Relaxed structures: P61 In2Se3(10-10) on I-42d CuInSe2(110)

1 cell of In2Se3(10-10) on 3 of CuInSe2(110), with [1-210] along [1-11]; the film is strained by +3.9% and −1.4% in the plane and −0.5% along its normal. The learned potential PET-MAD placed the film on the substrate, for up to three pairs of terminations. DFT then relaxed up to 6 Å on each side of the interface, with the rest of the substrate held and the rest of the film rigid, and the same atoms of each slab alone.

The interface (33 Cu, 81 In and 138 Se atoms), relaxed in r2SCAN+rVV10:
252
Lattice="7.1032 0 0 -0.067 20.0671 0 0 0 60.48" pbc="T T F"
Se 2.552 0.927 7.074
Se 0.162 7.616 7.074
Se 4.876 14.305 7.074
Se 4.715 4.078 7.241
Se 2.325 10.767 7.241
Se 7.038 17.456 7.241
In 5.195 6.515 7.945
In 2.805 13.204 7.945
In 0.415 19.893 7.945
Cu 2.667 3.074 7.962
Cu 0.277 9.763 7.962
Cu 4.99 16.452 7.962
Cu 3.309 0.126 9.183
Cu 0.919 6.815 9.183
Cu 5.632 13.504 9.183
Se 1.193 4.343 9.286
Se 5.906 11.032 9.286
Se 3.516 17.721 9.286
In 5.916 3.265 9.388
In 3.526 9.954 9.388
In 1.136 16.643 9.388
Se 5.732 0.689 9.518
Se 3.342 7.378 9.518
Se 0.952 14.067 9.518
Se 2.285 0.762 11.287
Se 6.998 7.451 11.287
Se 4.608 14.14 11.287
In 2.359 3.377 11.41
Cu 4.705 6.684 11.393
In -0.031 10.066 11.41
Cu 2.314 13.372 11.393
In 4.682 16.756 11.41
Cu 7.028 20.061 11.393
Se 4.801 4.273 11.544
Se 2.411 10.962 11.544
Se 0.021 17.651 11.544
Se 5.988 0.937 13.335
Se 3.598 7.626 13.335
Se 1.207 14.315 13.335
In 3.552 0 13.458
Cu 5.908 3.345 13.458
In 1.161 6.689 13.458
Cu 3.518 10.034 13.458
In 5.875 13.378 13.458
Cu 1.128 16.723 13.458
Se 1.099 4.08 13.582
Se 5.812 10.769 13.582
Se 3.422 17.458 13.582
Se 4.65 4.08 15.38
Se 2.26 10.769 15.38
Se 6.973 17.458 15.38
In 0 0 15.504
Cu 2.357 3.345 15.504
In 4.713 6.689 15.504
Cu -0.034 10.034 15.504
In 2.323 13.378 15.504
Cu 4.68 16.723 15.504
Se 2.436 0.937 15.627
Se 0.046 7.626 15.627
Se 4.759 14.315 15.627
Se 1.241 4.282 17.426
Se 5.954 10.971 17.426
Se 3.564 17.66 17.426
Cu 3.552 0 17.549
In 5.908 3.345 17.549
Cu 1.161 6.689 17.549
In 3.518 10.034 17.549
Cu 5.875 13.378 17.549
In 1.128 16.723 17.549
Se 5.845 0.735 17.673
Se 3.455 7.424 17.673
Se 1.065 14.113 17.673
Se 2.294 0.735 19.472
Se 7.007 7.424 19.472
Se 4.617 14.113 19.472
Cu 0 0 19.595
In 2.357 3.345 19.595
Cu 4.713 6.689 19.595
In -0.034 10.034 19.595
Cu 2.323 13.378 19.595
In 4.68 16.723 19.595
Se 4.793 4.282 19.719
Se 2.403 10.971 19.719
Se 0.012 17.66 19.719
Se 5.988 0.937 21.517
Se 3.598 7.626 21.517
Se 1.207 14.315 21.517
In 3.552 0 21.641
Cu 5.908 3.345 21.641
In 1.161 6.689 21.641
Cu 3.518 10.034 21.641
In 5.875 13.378 21.641
Cu 1.128 16.723 21.641
Se 1.099 4.08 21.764
Se 5.812 10.769 21.764
Se 3.422 17.458 21.764
Se 4.596 4.132 23.438
Se 6.952 17.437 23.521
Cu 2.362 3.292 23.643
Se 2.208 10.745 23.596
In 0.001 20.031 23.648
In 4.67 6.733 23.723
In 2.254 13.358 23.713
Cu 4.668 16.671 23.67
Se 2.509 0.91 23.845
Se 0.025 7.634 23.847
Cu 6.992 10.065 23.758
Se 4.696 14.278 23.795
In 5.901 3.261 25.487
Se 3.566 17.703 25.54
Se 1.241 4.188 25.552
Se 5.785 10.977 25.649
In 1.202 16.634 25.6
Cu 1.133 6.582 25.702
Cu 3.726 0.053 25.754
Cu 5.618 13.411 25.849
Se 0.88 14.087 25.819
Se 6.057 0.694 25.882
Se 3.382 7.495 25.893
In 3.3 10.165 25.913
Cu 4.995 6.391 27.192
Se 4.76 4.103 27.6
Se 7.037 7.43 27.609
In 4.609 16.503 27.579
Se -0.043 17.741 27.621
Cu 0.328 0.088 27.845
Se 2.693 0.676 27.822
Se 4.451 14.008 27.818
In 2.243 3.339 27.851
In 6.881 10.138 27.855
Cu 2.101 13.562 27.86
Se 2.136 11.108 28.065
Se 0.472 14.198 29.613
Se 5.018 9.809 29.72
Se 6.631 1.202 29.82
In 4.253 20.037 29.796
Se 0.885 7.04 29.86
In 0.504 4.165 29.952
In 6.982 16.682 30.057
Se 4.359 17.409 30.078
Se 5.067 4.867 30.622
In 5.534 7.467 30.803
Se 4.124 13.6 31.588
Se 1.385 10.9 31.816
Se 1.271 17.954 31.801
In 1.498 13.588 31.878
In 4.055 10.882 32.002
In 0.906 0.781 32.06
Se 3.563 0.757 32.196
In 3.69 3.394 32.298
Se 1.145 3.661 32.474
Se 3.624 7.946 32.496
Se 4.55 16.908 33.759
Se 0.36 7.476 33.941
In 5.05 14.075 33.991
In -0.019 17.463 34.001
In 0.324 10.152 34.08
Se 0.52 14.557 34.074
Se 6.733 0.245 34.275
Se 5.2 4.069 34.313
In 4.981 6.718 34.274
Se 5.096 11.177 34.383
Se 3.661 1.059 36.003
Se 1.126 4.408 36.204
Se 1.838 10.232 36.161
Se 3.445 14.156 36.153
In 3.635 16.801 36.17
In 1.302 0.08 36.251
In 3.689 4.013 36.422
In 1.494 7.366 36.382
Se 1.13 17.498 36.404
Se 4.035 6.884 36.626
Se 0.346 13.58 37.827
Se 4.818 10.815 38.047
Se 5.018 17.791 38.094
In 0.353 10.714 38.24
In 4.898 13.46 38.209
In 4.734 0.684 38.348
In 0.179 3.43 38.38
Se 0.268 0.783 38.546
Se 0.024 7.752 38.498
Se 4.73 3.545 38.76
Se 1.016 16.916 39.971
Se 3.916 7.468 40.193
In 1.378 14.048 40.168
In 3.558 17.399 40.213
In 3.789 10.112 40.346
Se 3.259 0.195 40.43
Se 1.624 4.128 40.439
In 1.409 6.773 40.425
Se 3.941 14.445 40.378
Se 1.429 11.093 40.583
Se 0.11 1.059 42.209
Se 4.678 4.408 42.411
Se 5.389 10.232 42.368
Se 6.997 14.156 42.36
In 0.083 16.801 42.377
In 4.854 0.08 42.458
In 0.138 4.013 42.629
In 5.045 7.366 42.589
Se 4.682 17.498 42.61
Se 0.484 6.884 42.833
Se 3.897 13.58 44.034
Se 1.267 10.815 44.254
Se 1.467 17.791 44.3
In 3.905 10.714 44.447
In 1.346 13.46 44.415
In 1.183 0.684 44.555
In 3.73 3.43 44.587
Se 3.576 7.752 44.705
Se 3.82 0.783 44.753
Se 1.179 3.545 44.966
Se 4.568 16.916 46.178
Se 0.364 7.468 46.399
In 4.929 14.048 46.375
In 0.006 17.399 46.419
Se 6.811 0.195 46.637
Se 5.176 4.128 46.646
In 4.961 6.773 46.632
In 0.238 10.112 46.553
Se 0.389 14.445 46.585
Se 4.981 11.093 46.79
Se 3.609 1.101 48.46
Se 1.894 10.181 48.525
Se 3.523 14.124 48.584
In 3.629 16.792 48.562
In 1.246 0.121 48.712
Se 1.089 4.462 48.658
In 3.648 3.967 48.831
In 1.506 7.314 48.766
Se 1.126 17.513 48.824
Se 4.055 6.885 49.055
Se 0.515 13.467 49.995
Se 4.895 10.765 50.336
In 5.109 13.462 50.546
Se 4.915 17.701 50.54
In 0.428 10.708 50.603
In 4.619 0.802 50.874
In 0.18 3.503 50.897
Se 0.173 0.832 50.97
Se 0.222 7.828 50.994
Se 4.689 3.613 51.186
In 1.791 14.095 52.203
In 2.965 17.797 52.24
In 1.938 6.57 52.431
In 3.576 10.003 52.39
Se 4.293 14.226 52.783
Se 0.951 16.425 52.924
Se 3.316 0.14 52.977
Se 1.422 4.216 53.038
Se 1.449 11.321 52.964
Se 3.973 7.745 53.407

The strained slab of P61 In2Se3(10-10) alone (48 In and 72 Se atoms), relaxed in r2SCAN+rVV10:
120
Lattice="7.1032 0 0 -0.067 20.0671 0 0 0 38.4" pbc="T T F"
Se 4.619 17.775 7.193
Se 0.106 1.284 7.621
Se 0.521 6.381 7.644
Se 5.301 10.146 7.604
Se 0.081 14.251 7.555
Se 4.333 4.156 7.775
In 6.648 16.6 8.155
In 5.013 20.035 8.206
In 6.818 4.056 8.4
In 5.625 7.748 8.351
Se 3.93 13.645 9.39
Se 1.35 10.851 9.621
Se 1.257 17.862 9.597
In 4.013 10.833 9.698
In 1.334 13.529 9.685
In 1.104 0.675 9.993
In 3.506 3.454 10.029
Se 3.67 7.625 10.032
Se 3.74 0.743 10.239
Se 1.006 3.435 10.6
Se 4.535 16.911 11.533
Se 0.36 7.46 11.767
In 4.953 13.987 11.756
In -0.019 17.34 11.829
In 0.28 10.137 11.885
Se 0.413 14.478 11.925
Se 5.091 4.075 12.007
In 4.954 6.745 12.025
Se 6.739 0.152 12.066
Se 5.01 11.106 12.115
Se 3.653 1.051 13.793
Se 3.438 14.149 13.943
In 1.294 0.072 14.041
Se 1.118 4.4 13.994
Se 1.83 10.224 13.952
In 3.627 16.794 13.96
In 3.681 4.005 14.213
In 1.486 7.358 14.172
Se 1.122 17.491 14.194
Se 4.028 6.876 14.416
Se 0.338 13.572 15.617
Se 4.81 10.807 15.838
Se 5.01 17.783 15.884
In 0.345 10.707 16.03
In 4.89 13.452 15.999
In 4.727 0.676 16.138
In 0.171 3.422 16.17
Se 0.261 0.776 16.336
Se 0.016 7.744 16.288
Se 4.722 3.538 16.55
Se 1.008 16.908 17.761
Se 3.908 7.46 17.983
In 1.37 14.04 17.958
In 3.55 17.391 18.003
In 3.781 10.104 18.136
Se 3.251 0.188 18.221
Se 1.616 4.121 18.229
In 1.402 6.765 18.215
Se 3.933 14.437 18.169
Se 1.422 11.085 18.373
Se 0.102 1.051 19.999
In 4.846 0.072 20.248
Se 4.67 4.4 20.201
Se 5.381 10.224 20.159
Se 6.989 14.149 20.15
In 0.075 16.794 20.167
In 0.13 4.005 20.419
In 5.037 7.358 20.379
Se 4.674 17.491 20.401
Se 0.476 6.876 20.623
Se 3.89 13.572 21.824
Se 1.259 10.807 22.044
Se 1.459 17.783 22.09
In 3.897 10.707 22.237
In 1.338 13.452 22.205
In 1.175 0.676 22.345
In 3.722 3.422 22.377
Se 3.812 0.776 22.543
Se 3.568 7.744 22.495
Se 1.171 3.538 22.757
Se 4.56 16.908 23.968
Se 0.356 7.46 24.19
In 4.921 14.04 24.165
In -0.002 17.391 24.21
In 0.23 10.104 24.343
Se 6.803 0.188 24.427
Se 5.168 4.121 24.436
In 4.953 6.765 24.422
Se 0.381 14.437 24.375
Se 4.973 11.085 24.58
Se 3.601 1.093 26.25
Se 1.886 10.173 26.315
Se 1.081 4.454 26.448
Se 3.515 14.117 26.374
In 3.621 16.784 26.352
In 1.238 0.113 26.502
In 3.64 3.959 26.622
In 1.498 7.306 26.556
Se 1.118 17.505 26.614
Se 4.047 6.877 26.846
Se 0.507 13.46 27.785
Se 4.887 10.757 28.126
In 5.101 13.455 28.336
Se 4.907 17.693 28.33
In 0.42 10.701 28.393
In 4.611 0.794 28.664
In 0.172 3.496 28.687
Se 0.165 0.825 28.76
Se 0.214 7.821 28.784
Se 4.681 3.605 28.976
In 1.783 14.088 29.993
In 2.958 17.789 30.03
In 1.93 6.562 30.221
In 3.568 9.995 30.18
Se 4.285 14.218 30.573
Se 0.943 16.418 30.714
Se 3.308 0.132 30.767
Se 1.414 4.209 30.828
Se 1.441 11.313 30.754
Se 3.965 7.737 31.198

The interface (33 Cu, 81 In and 138 Se atoms), relaxed in r2SCAN+rVV10:
252
Lattice="7.1032 0 0 -0.067 20.0671 0 0 0 60.48" pbc="T T F"
Se 2.552 0.927 6.585
Se 0.162 7.616 6.585
Se 4.876 14.305 6.585
Se 4.715 4.078 6.751
Se 2.325 10.767 6.751
Se 7.038 17.456 6.751
Cu 2.667 3.074 7.473
In 5.195 6.515 7.456
Cu 0.277 9.763 7.473
In 2.805 13.204 7.456
Cu 4.99 16.452 7.473
In 0.415 19.893 7.456
Cu 3.309 0.126 8.693
Cu 0.919 6.815 8.693
Cu 5.632 13.504 8.693
Se 1.193 4.343 8.797
Se 5.906 11.032 8.797
Se 3.516 17.721 8.797
In 5.916 3.265 8.898
In 3.526 9.954 8.898
In 1.136 16.643 8.898
Se 5.732 0.689 9.029
Se 3.342 7.378 9.029
Se 0.952 14.067 9.029
Se 2.285 0.762 10.797
Se 6.998 7.451 10.797
Se 4.608 14.14 10.797
In 2.359 3.377 10.921
Cu 4.705 6.684 10.904
In -0.031 10.066 10.921
Cu 2.314 13.372 10.904
In 4.682 16.756 10.921
Cu 7.028 20.061 10.904
Se 4.801 4.273 11.055
Se 2.411 10.962 11.055
Se 0.021 17.651 11.055
Se 5.988 0.937 12.845
Se 3.598 7.626 12.845
Se 1.207 14.315 12.845
In 3.552 0 12.969
Cu 5.908 3.345 12.969
In 1.161 6.689 12.969
Cu 3.518 10.034 12.969
In 5.875 13.378 12.969
Cu 1.128 16.723 12.969
Se 1.099 4.08 13.092
Se 5.812 10.769 13.092
Se 3.422 17.458 13.092
Se 4.65 4.08 14.891
Se 2.26 10.769 14.891
Se 6.973 17.458 14.891
In 0 0 15.015
Cu 2.357 3.345 15.015
In 4.713 6.689 15.015
Cu -0.034 10.034 15.015
In 2.323 13.378 15.015
Cu 4.68 16.723 15.015
Se 2.436 0.937 15.138
Se 0.046 7.626 15.138
Se 4.759 14.315 15.138
Se 1.241 4.282 16.937
Se 5.954 10.971 16.937
Se 3.564 17.66 16.937
Cu 3.552 0 17.06
In 5.908 3.345 17.06
Cu 1.161 6.689 17.06
In 3.518 10.034 17.06
Cu 5.875 13.378 17.06
In 1.128 16.723 17.06
Se 5.845 0.735 17.184
Se 3.455 7.424 17.184
Se 1.065 14.113 17.184
Se 2.294 0.735 18.982
Se 7.007 7.424 18.982
Se 4.617 14.113 18.982
Cu 0 0 19.106
In 2.357 3.345 19.106
Cu 4.713 6.689 19.106
In -0.034 10.034 19.106
Cu 2.323 13.378 19.106
In 4.68 16.723 19.106
Se 4.793 4.282 19.229
Se 2.403 10.971 19.229
Se 0.012 17.66 19.229
Se 5.988 0.937 21.028
Se 3.598 7.626 21.028
Se 1.207 14.315 21.028
In 3.552 0 21.151
Cu 5.908 3.345 21.151
In 1.161 6.689 21.151
Cu 3.518 10.034 21.151
In 5.875 13.378 21.151
Cu 1.128 16.723 21.151
Se 1.099 4.08 21.275
Se 5.812 10.769 21.275
Se 3.422 17.458 21.275
Se 4.68 4.201 23.004
Se 6.901 17.368 23.007
Cu 2.447 3.384 23.11
Cu 4.642 16.547 23.134
In -0.01 19.933 23.071
Se 2.409 0.992 23.23
Se 2.274 10.74 23.162
In 2.282 13.363 23.227
In 4.649 6.824 23.288
Cu 7.025 10.111 23.34
Se 0.017 7.663 23.42
Se 4.763 14.187 23.368
In 6.19 3.288 24.883
Se 3.429 17.529 24.945
Cu 3.615 19.864 24.854
Se 1.383 4.462 24.985
Se 5.859 0.743 25.133
In 0.976 16.654 25.233
Se 5.953 10.948 25.394
Se 0.98 14.052 25.384
Se 3.332 7.498 25.482
In 3.445 10.17 25.469
Cu 5.699 13.371 25.474
Cu 0.875 6.81 25.554
Se 2.508 0.67 26.749
Cu 5.18 6.762 26.724
In 2.723 3.202 26.823
Cu 2.697 13.268 26.813
Cu 0.133 19.926 26.752
Se 5.119 4.312 27.081
In 4.518 16.658 27.143
Se 6.915 17.652 27.285
Se 4.731 14.153 27.484
In -0.013 10.223 27.721
Se 2.445 11.07 27.692
Se 7.047 7.574 27.803
Se 1.748 4.622 28.729
Se 6.901 0.798 29.008
Se 2.703 17.59 28.971
In 6.616 3.344 29.109
In 2.444 0.071 29.278
Se 5.892 10.419 30.21
In 5.837 7.715 30.332
Se 3.189 7.418 30.437
In 3.369 4.668 30.764
Se 3.582 14.039 30.833
Se 6.079 17.585 30.863
Se 3.546 1.458 31.096
Se 5.9 4.79 31.06
In 3.67 16.537 31.147
In 5.697 0.061 31.249
Se 2.291 11.102 32.636
In 6.913 10.383 32.74
In 2.202 7.159 32.848
Se 0.494 0.474 32.882
Se 1.985 4.474 32.938
Se 6.766 7.743 32.864
Se 6.904 14.52 32.882
In 2.348 13.908 33.025
In 0.188 17.326 33.174
Se 2.725 17.256 33.412
Se 6.106 3.714 34.494
Se 3.476 0.949 34.715
Se 3.676 7.925 34.761
In 6.114 0.848 34.907
In 3.555 3.594 34.876
In 3.325 10.885 35.015
In 5.872 13.631 35.047
Se 5.962 10.984 35.213
Se 5.718 17.953 35.165
Se 3.321 13.746 35.427
Se 6.777 7.049 36.638
In 0.035 4.182 36.835
In 2.215 7.532 36.88
Se 2.506 17.669 36.86
In 2.447 0.246 37.013
Se 2.598 4.579 37.046
Se 1.849 10.396 37.098
Se 0.214 14.329 37.106
In 0 16.973 37.092
Se 0.087 1.227 37.25
Se 5.803 11.26 38.876
Se 4.047 0.366 39.035
Se 5.654 4.29 39.027
In 5.844 6.935 39.044
In 3.444 10.28 39.125
Se 3.268 14.608 39.078
Se 3.339 7.632 39.278
In 5.831 14.213 39.296
In 3.635 17.567 39.256
Se 6.177 17.085 39.5
Se 2.555 3.714 40.701
Se 7.027 0.949 40.921
Se 0.124 7.925 40.968
In 2.562 0.848 41.114
In 0.004 3.594 41.082
In 6.877 10.885 41.222
In 2.321 13.631 41.254
Se 2.41 10.984 41.42
Se 2.166 17.953 41.372
Se 6.872 13.746 41.634
Se 3.225 7.049 42.845
In 3.587 4.182 43.042
In 5.767 7.532 43.087
Se 6.057 17.669 43.067
In 5.998 0.246 43.22
Se 6.15 4.579 43.252
Se 5.401 10.396 43.304
Se 3.766 14.329 43.313
In 3.551 16.973 43.299
Se 3.638 1.227 43.457
Se 2.252 11.26 45.083
Se 0.495 0.366 45.242
Se 2.103 4.29 45.234
In 2.292 6.935 45.251
In 6.996 10.28 45.332
Se 6.82 14.608 45.285
Se 6.891 7.632 45.484
In 2.28 14.213 45.503
In 0.084 17.567 45.463
Se 2.626 17.085 45.707
Se 6.106 3.714 46.908
Se 3.476 0.949 47.128
Se 3.676 7.925 47.174
In 6.114 0.848 47.321
In 3.555 3.594 47.289
In 3.325 10.885 47.429
In 5.872 13.631 47.461
Se 5.962 10.984 47.627
Se 5.718 17.953 47.579
Se 3.321 13.746 47.84
Se 6.821 7.164 49.085
Se 2.593 17.723 49.132
In 2.289 7.11 49.215
In 6.964 4.278 49.32
In 2.397 0.36 49.438
Se 1.734 10.573 49.416
Se 2.529 4.412 49.48
In 0.118 17.024 49.456
Se 0.164 14.367 49.552
Se 7.085 1.133 49.684
Se 5.583 11.454 50.925
In 3.424 10.09 51.223
In 4.007 18.184 51.29
Se 3.383 7.548 51.549
In 5.992 6.865 51.565
In 5.609 14.231 51.617
Se 3.64 0.535 51.697
Se 6.037 4.318 51.684
Se 3.177 15.108 51.824
Se 6.241 17.075 51.879
In 6.87 10.599 52.991
In 1.94 13.313 52.972
Se 2.414 10.897 53.549
Se 6.598 8.218 53.712
Se 6.663 13.38 53.9

The strained slab of P61 In2Se3(10-10) alone (48 In and 72 Se atoms), relaxed in r2SCAN+rVV10:
120
Lattice="7.1032 0 0 -0.067 20.0671 0 0 0 40.32" pbc="T T F"
Se 2.549 4.054 7.348
Se 6.996 1.003 7.927
Se 2.317 17.919 7.961
In 0.377 3.468 8.431
In 2.128 0.082 8.985
In 3.561 4.709 9.605
Se 3.068 7.392 9.608
Se 5.977 10.418 9.611
Se 6.118 5.116 9.761
Se 3.473 14.174 9.81
Se 5.876 17.63 9.868
In 3.369 16.694 9.967
In 5.545 7.991 10.093
In 5.764 0.118 10.172
Se 3.691 1.582 10.258
Se 2.327 11.174 11.738
Se 2.154 4.395 11.838
Se 0.489 0.579 11.869
Se 6.846 14.436 11.895
In 2.123 7.037 12.018
In 7.002 10.379 11.966
In 2.377 14.109 12.093
In -0.026 17.146 12.165
Se 6.765 7.702 12.391
Se 2.524 17.15 12.387
Se 6.101 3.727 13.566
Se 3.47 0.962 13.786
Se 3.67 7.938 13.832
In 3.55 3.607 13.947
In 6.108 0.861 13.979
In 3.319 10.898 14.086
In 5.867 13.644 14.119
Se 5.712 17.965 14.236
Se 5.956 10.997 14.285
Se 3.315 13.759 14.498
Se 6.771 7.062 15.71
In 0.03 4.195 15.907
Se 2.5 17.682 15.931
In 2.21 7.545 15.951
In 2.441 0.259 16.085
Se 2.593 4.592 16.117
Se 1.844 10.409 16.169
Se 0.209 14.342 16.178
In -0.006 16.986 16.163
Se 0.081 1.24 16.322
Se 5.798 11.273 17.948
Se 4.041 0.379 18.107
Se 5.649 4.303 18.099
In 5.838 6.948 18.116
Se 3.263 14.621 18.15
In 3.438 10.293 18.196
Se 3.334 7.645 18.349
In 3.63 17.58 18.328
In 5.826 14.226 18.368
Se 6.172 17.098 18.572
Se 2.549 3.727 19.773
Se 7.022 0.962 19.993
Se 0.118 7.938 20.039
In 2.557 0.861 20.186
In -0.002 3.607 20.154
In 6.871 10.898 20.293
In 2.315 13.644 20.326
Se 2.16 17.965 20.443
Se 2.405 10.997 20.492
Se 6.867 13.759 20.705
Se 3.22 7.062 21.917
In 3.581 4.195 22.114
Se 6.052 17.682 22.138
In 5.761 7.545 22.158
In 5.993 0.259 22.291
Se 6.144 4.592 22.324
Se 5.395 10.409 22.376
Se 3.76 14.342 22.385
In 3.546 16.986 22.37
Se 3.633 1.24 22.528
Se 2.246 11.273 24.155
Se 0.489 0.379 24.314
Se 2.097 4.303 24.305
In 2.287 6.948 24.322
In 6.99 10.293 24.403
Se 6.814 14.621 24.357
In 0.078 17.58 24.534
Se 6.885 7.645 24.556
In 2.274 14.226 24.575
Se 2.62 17.098 24.778
Se 6.101 3.727 25.979
Se 3.47 0.962 26.2
Se 3.67 7.938 26.246
In 6.108 0.861 26.392
In 3.55 3.607 26.361
In 3.319 10.898 26.5
In 5.867 13.644 26.532
Se 5.712 17.965 26.65
Se 5.956 10.997 26.698
Se 3.315 13.759 26.912
Se 6.815 7.177 28.156
Se 2.587 17.736 28.203
In 2.283 7.123 28.286
In 6.958 4.291 28.391
In 2.391 0.373 28.509
Se 1.729 10.586 28.488
In 0.112 17.037 28.528
Se 2.523 4.426 28.552
Se 0.159 14.38 28.623
Se 7.08 1.147 28.756
Se 5.578 11.467 29.996
In 3.418 10.103 30.294
In 4.001 18.197 30.361
In 5.986 6.878 30.637
Se 3.378 7.561 30.62
In 5.604 14.244 30.688
Se 3.634 0.548 30.768
Se 6.031 4.331 30.755
Se 3.171 15.121 30.895
Se 6.235 17.088 30.951
In 1.935 13.326 32.044
In 6.864 10.612 32.062
Se 2.409 10.91 32.62
Se 6.592 8.231 32.783
Se 6.657 13.393 32.972
